Relaxed structures: Pnnm RuAs2(010) on P3221 SiO2(10-10)

5 cells of RuAs2(010) on 3 of SiO2(10-10), with [100] along [0001]; the film is strained by −0.8% and −2.2% in the plane and +0.5% along its normal. The learned potential PET-MAD placed the film on the substrate, for up to three pairs of terminations. DFT then relaxed up to 6 Å on each side of the interface, with the rest of the substrate held and the rest of the film rigid, and the same atoms of each slab alone.

The interface (80 As, 90 O, 40 Ru and 45 Si atoms), relaxed in r2SCAN+rVV10:
255
Lattice="0 5.3827 0 -14.622 0 0 0 0 60.48" pbc="T T F"
O -13.638 3.945 7.587
O -8.764 3.945 7.587
O -3.89 3.945 7.587
O -11.87 0.761 7.826
O -6.996 0.761 7.826
O -2.122 0.761 7.826
Si -13.154 5.165 8.377
Si -8.28 5.165 8.377
Si -3.406 5.165 8.377
Si -10.784 1.584 8.595
Si -5.91 1.584 8.595
Si -1.036 1.584 8.595
O -14.216 1.032 8.683
O -9.342 1.032 8.683
O -4.468 1.032 8.683
O -11.064 2.802 9.539
O -6.19 2.802 9.539
O -1.316 2.802 9.539
O -12.652 4.863 9.941
O -7.778 4.863 9.941
O -2.904 4.863 9.941
Si -11.986 3.586 10.636
Si -7.112 3.586 10.636
Si -2.238 3.586 10.636
O -12.996 2.469 11.211
O -8.122 2.469 11.211
O -3.248 2.469 11.211
O -11.05 4.16 11.823
O -6.176 4.16 11.823
O -1.302 4.16 11.823
O -10.09 1.18 12.346
O -5.216 1.18 12.346
O -0.342 1.18 12.346
Si -13.493 1.802 12.591
Si -8.619 1.802 12.591
Si -3.745 1.802 12.591
Si -11.053 0 12.892
Si -6.179 0 12.892
Si -1.305 0 12.892
O -12.53 0.604 13.117
O -7.656 0.604 13.117
O -2.782 0.604 13.117
O -13.515 2.984 13.686
O -8.641 2.984 13.686
O -3.767 2.984 13.686
O -10.51 4.779 14.284
O -5.636 4.779 14.284
O -0.762 4.779 14.284
Si -14.449 3.588 14.852
Si -9.575 3.588 14.852
Si -4.701 3.588 14.852
O -10.51 2.398 15.42
O -5.636 2.398 15.42
O -0.762 2.398 15.42
O -13.515 4.193 16.018
O -8.641 4.193 16.018
O -3.767 4.193 16.018
O -12.53 1.19 16.587
O -7.656 1.19 16.587
O -2.782 1.19 16.587
Si -11.053 1.794 16.812
Si -6.179 1.794 16.812
Si -1.305 1.794 16.812
Si -13.49 0 17.113
Si -8.616 0 17.113
Si -3.742 0 17.113
O -10.093 0.604 17.338
O -5.219 0.604 17.338
O -0.345 0.604 17.338
O -11.078 2.984 17.907
O -6.204 2.984 17.907
O -1.33 2.984 17.907
O -12.947 4.779 18.505
O -8.073 4.779 18.505
O -3.199 4.779 18.505
Si -12.012 3.588 19.073
Si -7.138 3.588 19.073
Si -2.264 3.588 19.073
O -12.947 2.398 19.641
O -8.073 2.398 19.641
O -3.199 2.398 19.641
O -11.078 4.193 20.239
O -6.204 4.193 20.239
O -1.33 4.193 20.239
O -10.093 1.19 20.808
O -5.219 1.19 20.808
O -0.345 1.19 20.808
Si -13.49 1.794 21.034
Si -8.616 1.794 21.034
Si -3.742 1.794 21.034
Si -11.053 0 21.334
Si -6.179 0 21.334
Si -1.305 0 21.334
O -12.53 0.604 21.559
O -7.656 0.604 21.559
O -2.782 0.604 21.559
O -13.515 2.984 22.128
O -8.641 2.984 22.128
O -3.767 2.984 22.128
O -10.5 4.765 22.724
O -5.626 4.818 22.729
O -0.773 4.764 22.72
Si -14.323 3.721 23.335
Si -9.441 3.7 23.335
Si -4.641 3.665 23.27
O -5.545 2.48 23.875
O -10.216 2.577 24.208
O -13.265 4.573 24.202
O -0.499 2.696 24.307
O -3.575 4.312 24.277
O -8.385 4.485 24.27
O -2.503 1.2 25.13
O -12.209 1.33 25.331
O -7.45 1.392 25.276
Si -5.919 1.888 25.317
Si -3.547 0.012 25.463
Si -13.215 0.084 25.546
Si -8.3 0.047 25.578
Si -10.698 1.853 25.567
Si -1.086 1.859 25.561
O -5.019 0.611 25.681
O -0.052 0.67 25.92
O -9.787 0.571 25.956
O -5.639 3.071 26.381
O -12.741 4.495 26.728
O -10.663 2.909 26.81
O -7.641 4.584 26.772
O -3.17 4.604 26.795
O -1.337 2.769 26.896
Si -6.613 3.6 27.565
Si -2.626 3.391 27.696
Si -11.918 3.489 27.678
O -3.607 2.327 28.312
O -12.754 2.382 28.418
O -7.208 2.425 28.427
As -14.294 5.025 29.355
As -5.596 4.998 29.365
As -11.358 4.967 29.536
As -8.52 5.011 29.455
As -2.451 4.892 29.597
Ru -3.982 1.337 30.239
Ru -12.818 1.401 30.348
Ru -6.993 1.421 30.338
Ru -9.887 1.372 30.428
Ru -1.083 1.358 30.432
As -14.267 3.225 31.11
As -5.494 3.192 31.061
As -2.583 3.121 31.211
As -11.364 3.182 31.176
As -8.446 3.215 31.157
As -12.82 0.508 32.541
As -6.955 0.507 32.524
As -4.056 0.484 32.486
As -9.88 0.511 32.595
As -1.109 0.506 32.605
Ru -14.268 4.106 33.41
Ru -11.353 4.115 33.411
Ru -8.417 4.104 33.421
Ru -5.492 4.104 33.37
Ru -2.584 4.097 33.414
As -12.809 2.319 34.231
As -9.881 2.346 34.249
As -6.953 2.317 34.22
As -4.048 2.306 34.204
As -1.109 2.345 34.252
As -14.269 5.012 35.67
As -11.345 5.012 35.67
As -8.42 5.012 35.67
As -5.496 5.012 35.67
As -2.571 5.012 35.67
Ru -12.807 1.418 36.507
Ru -9.882 1.418 36.507
Ru -6.958 1.418 36.507
Ru -4.034 1.418 36.507
Ru -1.109 1.418 36.507
As -14.269 3.206 37.346
As -11.345 3.206 37.346
As -8.42 3.206 37.346
As -5.496 3.206 37.346
As -2.572 3.206 37.346
As -12.806 0.515 38.783
As -9.882 0.515 38.783
As -6.957 0.515 38.783
As -4.033 0.515 38.783
As -1.109 0.515 38.783
Ru -14.268 4.109 39.621
Ru -11.344 4.109 39.621
Ru -8.42 4.109 39.621
Ru -5.495 4.109 39.621
Ru -2.571 4.109 39.621
As -12.806 2.321 40.459
As -9.882 2.321 40.459
As -6.958 2.321 40.459
As -4.033 2.321 40.459
As -1.109 2.321 40.459
As -14.269 5.012 41.897
As -11.345 5.012 41.897
As -8.42 5.012 41.897
As -5.496 5.012 41.897
As -2.571 5.012 41.897
Ru -12.807 1.418 42.734
Ru -9.882 1.418 42.734
Ru -6.958 1.418 42.734
Ru -4.034 1.418 42.734
Ru -1.109 1.418 42.734
As -14.269 3.206 43.573
As -11.345 3.206 43.573
As -8.42 3.206 43.573
As -5.496 3.206 43.573
As -2.572 3.206 43.573
As -12.806 0.515 45.01
As -9.882 0.515 45.01
As -6.957 0.515 45.01
As -4.033 0.515 45.01
As -1.109 0.515 45.01
Ru -14.268 4.109 45.848
Ru -11.344 4.109 45.848
Ru -8.42 4.109 45.848
Ru -5.495 4.109 45.848
Ru -2.571 4.109 45.848
As -12.806 2.321 46.686
As -9.882 2.321 46.686
As -6.958 2.321 46.686
As -4.033 2.321 46.686
As -1.109 2.321 46.686
As -14.265 5.025 48.109
As -11.341 5.025 48.109
As -8.417 5.025 48.109
As -5.492 5.025 48.109
As -2.568 5.025 48.109
Ru -12.803 1.407 48.947
Ru -9.879 1.407 48.947
Ru -6.954 1.407 48.947
Ru -4.03 1.407 48.947
Ru -1.105 1.407 48.947
As -14.265 3.193 49.771
As -11.341 3.193 49.771
As -8.416 3.193 49.771
As -5.492 3.193 49.771
As -2.568 3.193 49.771
As -12.801 0.482 51.232
As -9.876 0.482 51.232
As -6.952 0.482 51.232
As -4.027 0.482 51.232
As -1.103 0.482 51.232
Ru -14.268 4.036 51.952
Ru -11.343 4.036 51.952
Ru -8.419 4.036 51.952
Ru -5.495 4.036 51.952
Ru -2.57 4.036 51.952
As -12.804 2.289 52.934
As -9.879 2.289 52.934
As -6.955 2.289 52.934
As -4.031 2.289 52.934
As -1.106 2.289 52.934

The strained slab of Pnnm RuAs2(010) alone (80 As and 40 Ru atoms), relaxed in r2SCAN+rVV10:
120
Lattice="0 5.3827 0 -14.622 0 0 0 0 38.4" pbc="T T F"
As -13.254 4.847 7.407
As -10.329 4.847 7.407
As -7.405 4.847 7.407
As -4.48 4.847 7.407
As -1.556 4.847 7.407
Ru -11.791 3.118 8.436
Ru -8.867 3.118 8.436
Ru -5.943 3.117 8.436
Ru -3.018 3.118 8.436
Ru -0.094 3.118 8.436
As -13.254 1.264 9.123
As -10.329 1.264 9.123
As -7.405 1.264 9.123
As -4.48 1.264 9.123
As -1.556 1.264 9.122
As -11.791 3.963 10.591
As -8.867 3.963 10.591
As -5.943 3.963 10.591
As -3.018 3.963 10.591
As -0.094 3.963 10.591
Ru -13.254 0.36 11.423
Ru -10.329 0.36 11.423
Ru -7.405 0.36 11.423
Ru -4.481 0.36 11.423
Ru -1.556 0.36 11.423
As -11.791 2.129 12.258
As -8.867 2.129 12.258
As -5.943 2.129 12.258
As -3.018 2.129 12.258
As -0.094 2.129 12.258
As -13.253 4.842 13.692
As -10.329 4.842 13.692
As -7.405 4.842 13.692
As -4.48 4.842 13.692
As -1.556 4.842 13.692
Ru -11.791 3.053 14.529
Ru -8.867 3.053 14.529
Ru -5.942 3.053 14.529
Ru -3.018 3.053 14.529
Ru -0.094 3.053 14.529
As -13.254 1.266 15.368
As -10.329 1.266 15.368
As -7.405 1.266 15.368
As -4.48 1.266 15.368
As -1.556 1.266 15.368
As -11.791 3.956 16.805
As -8.866 3.956 16.805
As -5.942 3.956 16.805
As -3.018 3.956 16.805
As -0.093 3.956 16.805
Ru -13.253 0.362 17.643
Ru -10.328 0.362 17.643
Ru -7.404 0.362 17.643
Ru -4.48 0.362 17.643
Ru -1.555 0.362 17.643
As -11.791 2.15 18.481
As -8.867 2.15 18.481
As -5.942 2.15 18.481
As -3.018 2.15 18.481
As -0.093 2.15 18.481
As -13.253 4.842 19.919
As -10.329 4.842 19.919
As -7.405 4.842 19.919
As -4.48 4.842 19.919
As -1.556 4.842 19.919
Ru -11.791 3.053 20.756
Ru -8.867 3.053 20.756
Ru -5.942 3.053 20.756
Ru -3.018 3.053 20.756
Ru -0.094 3.053 20.756
As -13.254 1.266 21.595
As -10.329 1.266 21.595
As -7.405 1.266 21.595
As -4.48 1.266 21.595
As -1.556 1.266 21.595
As -11.791 3.956 23.032
As -8.866 3.956 23.032
As -5.942 3.956 23.032
As -3.018 3.956 23.032
As -0.093 3.956 23.032
Ru -13.253 0.362 23.87
Ru -10.328 0.362 23.87
Ru -7.404 0.362 23.87
Ru -4.48 0.362 23.87
Ru -1.555 0.362 23.87
As -11.791 2.15 24.708
As -8.867 2.15 24.708
As -5.942 2.15 24.708
As -3.018 2.15 24.708
As -0.093 2.15 24.708
As -13.25 4.829 26.131
As -10.325 4.829 26.131
As -7.401 4.829 26.131
As -4.477 4.829 26.131
As -1.552 4.829 26.131
Ru -11.787 3.064 26.969
Ru -8.863 3.064 26.969
Ru -5.939 3.064 26.969
Ru -3.014 3.064 26.969
Ru -0.09 3.064 26.969
As -13.25 1.278 27.793
As -10.325 1.278 27.793
As -7.401 1.278 27.793
As -4.476 1.278 27.793
As -1.552 1.278 27.793
As -11.785 3.989 29.254
As -8.861 3.989 29.254
As -5.936 3.989 29.254
As -3.012 3.989 29.254
As -0.088 3.989 29.254
Ru -13.252 0.435 29.974
Ru -10.328 0.435 29.974
Ru -7.403 0.435 29.974
Ru -4.479 0.435 29.974
Ru -1.555 0.435 29.974
As -11.788 2.182 30.956
As -8.864 2.182 30.956
As -5.939 2.182 30.956
As -3.015 2.182 30.956
As -0.091 2.182 30.956

The interface (80 As, 90 O, 40 Ru and 45 Si atoms), relaxed in r2SCAN+rVV10:
255
Lattice="0 5.3827 0 -14.622 0 0 0 0 60.48" pbc="T T F"
O -10.149 4.505 7.257
O -5.275 4.505 7.257
O -0.401 4.505 7.257
Si -9.779 3.753 8.508
Si -4.905 3.753 8.508
Si -0.031 3.753 8.508
O -10.487 2.419 9.05
O -5.613 2.419 9.05
O -0.739 2.419 9.05
O -13.547 4.196 9.604
O -8.673 4.196 9.604
O -3.799 4.196 9.604
O -12.494 1.178 10.194
O -7.62 1.178 10.194
O -2.746 1.178 10.194
Si -11.027 1.794 10.439
Si -6.153 1.794 10.439
Si -1.279 1.794 10.439
Si -13.462 5.38 10.715
Si -8.588 5.38 10.715
Si -3.714 5.38 10.715
O -10.067 0.599 10.946
O -5.193 0.599 10.946
O -0.319 0.599 10.946
O -11.06 2.972 11.542
O -6.186 2.972 11.542
O -1.312 2.972 11.542
O -12.926 4.76 12.099
O -8.052 4.76 12.099
O -3.178 4.76 12.099
Si -12.003 3.579 12.702
Si -7.129 3.579 12.702
Si -2.255 3.579 12.702
O -12.946 2.396 13.266
O -8.072 2.396 13.266
O -3.198 2.396 13.266
O -11.078 4.193 13.867
O -6.204 4.193 13.867
O -1.33 4.193 13.867
O -10.093 1.19 14.435
O -5.219 1.19 14.435
O -0.345 1.19 14.435
Si -13.49 1.794 14.661
Si -8.616 1.794 14.661
Si -3.742 1.794 14.661
Si -11.053 0 14.961
Si -6.179 0 14.961
Si -1.305 0 14.961
O -12.53 0.604 15.187
O -7.656 0.604 15.187
O -2.782 0.604 15.187
O -13.515 2.984 15.755
O -8.641 2.984 15.755
O -3.767 2.984 15.755
O -10.51 4.779 16.353
O -5.636 4.779 16.353
O -0.762 4.779 16.353
Si -14.449 3.588 16.922
Si -9.575 3.588 16.922
Si -4.701 3.588 16.922
O -10.51 2.398 17.49
O -5.636 2.398 17.49
O -0.762 2.398 17.49
O -13.515 4.193 18.088
O -8.641 4.193 18.088
O -3.767 4.193 18.088
O -12.53 1.19 18.656
O -7.656 1.19 18.656
O -2.782 1.19 18.656
Si -11.053 1.794 18.882
Si -6.179 1.794 18.882
Si -1.305 1.794 18.882
Si -13.49 0 19.182
Si -8.616 0 19.182
Si -3.742 0 19.182
O -10.093 0.604 19.408
O -5.219 0.604 19.408
O -0.345 0.604 19.408
O -11.078 2.984 19.976
O -6.204 2.984 19.976
O -1.33 2.984 19.976
O -12.947 4.779 20.574
O -8.073 4.779 20.574
O -3.199 4.779 20.574
Si -12.012 3.588 21.143
Si -7.138 3.588 21.143
Si -2.264 3.588 21.143
O -12.947 2.398 21.711
O -8.073 2.398 21.711
O -3.199 2.398 21.711
O -11.078 4.193 22.309
O -6.204 4.193 22.309
O -1.33 4.193 22.309
O -10.093 1.19 22.877
O -5.219 1.19 22.877
O -0.345 1.19 22.877
Si -13.49 1.794 23.103
Si -8.616 1.794 23.103
Si -3.742 1.794 23.103
Si -6.169 0.005 23.394
Si -1.298 0.001 23.4
Si -11.037 5.382 23.403
O -12.516 0.606 23.624
O -7.652 0.597 23.624
O -2.78 0.598 23.624
O -8.681 2.926 24.246
O -3.731 2.967 24.213
O -13.607 2.893 24.286
O -10.426 4.818 24.777
O -5.523 4.837 24.751
O -0.709 4.814 24.784
Si -4.675 3.608 25.349
Si -14.524 3.572 25.431
Si -9.523 3.64 25.419
O -5.744 2.525 25.848
O -1.012 2.609 26.103
O -10.556 2.67 26.178
O -8.378 4.233 26.438
O -13.469 4.098 26.569
O -3.725 4.11 26.582
O -12.54 1.183 27.116
O -7.81 1.48 27.053
O -2.988 1.184 27.226
Si -6.24 1.882 27.239
O -5.55 0.405 27.294
Si -8.53 0.103 27.439
O -10.094 0.439 27.387
O -0.456 0.51 27.435
Si -11.044 1.768 27.429
Si -1.47 1.784 27.43
Si -13.565 0.018 27.515
Si -4.022 5.373 27.546
O -5.917 2.712 28.522
O -10.977 2.471 28.848
O -1.412 2.55 28.82
As -7.731 4.83 29.721
As -13.406 4.759 29.833
As -4.473 4.824 29.851
As -10.59 4.904 29.926
As -1.734 4.91 29.854
Ru -6.116 3.148 30.566
Ru -9.125 3.092 30.742
Ru -0.34 3.1 30.711
Ru -11.925 3.054 30.764
Ru -3.116 3.06 30.79
As -13.45 1.271 31.427
As -7.598 1.305 31.373
As -4.659 1.319 31.432
As -1.705 1.244 31.562
As -10.523 1.261 31.589
As -6.132 3.954 32.826
As -11.989 3.93 32.94
As -9.045 3.944 32.92
As -0.259 3.94 32.908
As -3.2 3.932 32.951
Ru -13.437 0.34 33.739
Ru -7.578 0.343 33.702
Ru -4.674 0.343 33.716
Ru -10.508 0.346 33.798
Ru -1.73 0.341 33.788
As -6.126 2.142 34.542
As -11.977 2.118 34.603
As -9.038 2.114 34.586
As -3.203 2.104 34.6
As -0.27 2.126 34.587
As -13.434 4.822 36.019
As -10.51 4.822 36.019
As -7.585 4.822 36.019
As -4.661 4.822 36.019
As -1.736 4.822 36.019
Ru -11.972 3.033 36.856
Ru -9.047 3.033 36.856
Ru -6.123 3.033 36.856
Ru -3.198 3.033 36.856
Ru -0.274 3.033 36.856
As -13.434 1.245 37.695
As -10.51 1.245 37.695
As -7.585 1.245 37.695
As -4.661 1.245 37.695
As -1.736 1.245 37.695
As -11.971 3.936 39.132
As -9.047 3.936 39.132
As -6.122 3.936 39.132
As -3.198 3.936 39.132
As -0.274 3.936 39.132
Ru -13.433 0.341 39.97
Ru -10.509 0.341 39.97
Ru -7.585 0.341 39.97
Ru -4.66 0.341 39.97
Ru -1.736 0.341 39.97
As -11.971 2.129 40.808
As -9.047 2.129 40.808
As -6.123 2.129 40.808
As -3.198 2.129 40.808
As -0.274 2.129 40.808
As -13.434 4.822 42.246
As -10.51 4.822 42.246
As -7.585 4.822 42.246
As -4.661 4.822 42.246
As -1.736 4.822 42.246
Ru -11.972 3.033 43.083
Ru -9.047 3.033 43.083
Ru -6.123 3.033 43.083
Ru -3.198 3.033 43.083
Ru -0.274 3.033 43.083
As -13.434 1.245 43.922
As -10.51 1.245 43.922
As -7.585 1.245 43.922
As -4.661 1.245 43.922
As -1.736 1.245 43.922
As -11.971 3.936 45.359
As -9.047 3.936 45.359
As -6.122 3.936 45.359
As -3.198 3.936 45.359
As -0.274 3.936 45.359
Ru -13.433 0.341 46.197
Ru -10.509 0.341 46.197
Ru -7.585 0.341 46.197
Ru -4.66 0.341 46.197
Ru -1.736 0.341 46.197
As -11.971 2.129 47.035
As -9.047 2.129 47.035
As -6.123 2.129 47.035
As -3.198 2.129 47.035
As -0.274 2.129 47.035
As -13.43 4.809 48.458
As -10.506 4.809 48.458
As -7.582 4.809 48.458
As -4.657 4.809 48.458
As -1.733 4.809 48.458
Ru -11.968 3.044 49.296
Ru -9.043 3.044 49.296
Ru -6.119 3.044 49.296
Ru -3.195 3.044 49.296
Ru -0.27 3.044 49.296
As -13.43 1.258 50.12
As -10.506 1.258 50.12
As -7.581 1.258 50.12
As -4.657 1.258 50.12
As -1.733 1.258 50.12
As -11.966 3.969 51.581
As -9.041 3.969 51.581
As -6.117 3.969 51.581
As -3.192 3.969 51.581
As -0.268 3.969 51.581
Ru -13.433 0.414 52.301
Ru -10.508 0.414 52.301
Ru -7.584 0.414 52.301
Ru -4.66 0.414 52.301
Ru -1.735 0.414 52.301
As -11.969 2.162 53.283
As -9.044 2.162 53.283
As -6.12 2.162 53.283
As -3.196 2.162 53.283
As -0.271 2.162 53.283
